Relaxed structures: Cc Ga2Se3(010) on Pm-3m LaAlO3(110)

1 cell of Ga2Se3(010) on 2 of LaAlO3(110), with [001] along [1-11]; the film is strained by −1.5% and −2.9% in the plane and +1.3% along its normal. The learned potential PET-MAD placed the film on the substrate, for up to three pairs of terminations. DFT then relaxed up to 6 Å on each side of the interface, with the rest of the substrate held and the rest of the film rigid, and the same atoms of each slab alone.

The interface (14 Al, 16 Ga, 14 La, 42 O and 24 Se atoms), relaxed in r2SCAN+rVV10:
110
Lattice="3.7748 5.3384 0 -3.7748 5.3384 0 0 0 56" pbc="T T F"
O -1.887 4.324 7.166
O 1.888 4.324 7.166
O 0.001 2.529 8.066
La 0.001 5.275 8.13
O 0.001 7.867 8.066
La 0.001 10.613 8.13
Al -1.886 2.825 8.239
Al 1.889 2.824 8.239
O -1.886 6.617 9.374
O 1.889 6.617 9.374
O -1.887 3.895 9.692
O 1.887 3.895 9.692
O 0 0.019 10.85
Al -1.887 5.342 10.849
Al 1.888 5.342 10.849
O 0 5.357 10.85
La -0.002 2.647 10.875
La -0.002 7.986 10.875
O -1.887 6.718 12.143
O 1.888 6.718 12.143
O -1.885 4.064 12.258
O 1.89 4.064 12.258
La 0 0 13.526
Al -1.887 2.669 13.526
O 0 2.669 13.526
Al 1.887 2.669 13.526
La 0 5.338 13.526
O 0 8.008 13.526
O -1.887 4.004 14.86
O 1.887 4.004 14.86
O -1.887 6.673 14.86
O 1.887 6.673 14.86
O 0 0 16.195
La 0 2.669 16.195
Al -1.887 5.338 16.195
O 0 5.338 16.195
Al 1.887 5.338 16.195
La 0 8.008 16.195
O -1.887 4.004 17.53
O 1.887 4.004 17.53
O -1.887 6.673 17.53
O 1.887 6.673 17.53
La 0 0 18.864
Al -1.887 2.669 18.864
O 0 2.669 18.864
Al 1.887 2.669 18.864
La 0 5.338 18.864
O 0 8.008 18.864
O 1.889 4.084 20.105
O -1.888 4.059 20.16
O -1.89 6.74 20.282
O 1.891 6.731 20.274
O 0.001 0.022 21.547
La 0.005 2.652 21.513
Al 1.887 5.322 21.54
O 0 5.371 21.534
La -0.005 7.995 21.514
Al -1.886 5.341 21.575
O 1.875 3.841 22.63
O -1.872 3.928 22.774
O -1.886 6.534 23.103
O 1.888 6.498 23.104
O -0.002 2.599 24.126
Al -1.888 2.724 24.075
Al 1.892 2.784 24.089
O 0.006 7.957 24.093
La 0.02 5.233 24.334
La -0.018 10.586 24.346
O 1.891 4.238 25.178
O -1.897 3.925 25.484
Se -0.162 6.946 26.973
Se 0.057 1.614 27.051
Ga -1.948 2.948 27.079
Se 1.803 4.153 28.887
Ga -0.081 0.295 29.014
Ga -0.055 5.743 29.025
Se -1.931 4.178 29.151
Se -0.188 1.685 31.013
Ga 1.945 2.873 30.968
Se 0.095 6.92 31.04
Ga 0.045 0.199 32.946
Se -1.794 4.254 32.914
Se 1.695 4.356 32.896
Se -0.082 6.833 34.801
Ga -1.974 3.009 34.886
Ga 1.799 3.013 34.938
Se -0.079 1.492 35.024
Se 1.98 4.257 36.911
Se -2.079 4.352 36.927
Ga 0.042 5.538 36.879
Se 0.094 1.585 38.823
Se -0.192 7.025 38.805
Ga -1.843 2.868 38.855
Se 1.805 4.164 40.71
Ga -0.086 0.339 40.795
Ga -0.088 5.682 40.847
Se -1.966 4.161 40.934
Se -0.192 1.682 42.837
Ga 1.93 2.869 42.788
Se 0.092 6.926 42.82
Se -1.812 4.234 44.732
Se 1.696 4.359 44.71
Ga 0.051 0.21 44.782
Se -0.071 6.852 46.514
Ga 1.803 2.98 46.732
Se -0.096 1.507 46.848
Ga -1.991 3.076 46.771
Ga -0.11 5.194 48.251
Se 1.96 4.278 48.705
Se -2.087 4.205 48.866

The strained slab of Cc Ga2Se3(010) alone (16 Ga and 24 Se atoms), relaxed in r2SCAN+rVV10:
40
Lattice="3.7748 5.3384 0 -3.7748 5.3384 0 0 0 35.84" pbc="T T F"
Se -0.189 6.883 6.923
Se 0.083 1.601 7.076
Ga 1.793 7.861 7.534
Se 1.796 4.181 8.943
Ga -0.095 5.755 9.019
Ga -0.072 0.308 9.05
Se -1.943 4.182 9.269
Ga 1.945 2.881 11.006
Se -0.184 1.686 11.073
Se 0.086 6.908 11.059
Se 1.702 4.356 12.947
Ga 0.052 0.199 12.997
Se -1.787 4.255 12.965
Ga -1.966 3.009 14.937
Se -0.075 6.834 14.852
Ga 1.806 3.014 14.989
Se -0.072 1.492 15.076
Ga 0.049 5.539 16.93
Se 1.987 4.258 16.963
Se -2.072 4.352 16.979
Se 0.101 1.586 18.875
Ga -1.836 2.868 18.907
Se -0.185 7.026 18.857
Ga -0.079 0.34 20.847
Se 1.812 4.165 20.762
Ga -0.081 5.683 20.898
Se -1.959 4.162 20.985
Ga 1.937 2.869 22.84
Se -0.184 1.683 22.888
Se 0.099 6.927 22.872
Ga 0.058 0.211 24.834
Se -1.804 4.234 24.784
Se 1.703 4.359 24.762
Se -0.064 6.852 26.566
Ga 1.81 2.981 26.784
Ga -1.984 3.076 26.822
Se -0.089 1.508 26.9
Ga -0.103 5.194 28.302
Se 1.967 4.278 28.756
Se -2.079 4.205 28.917
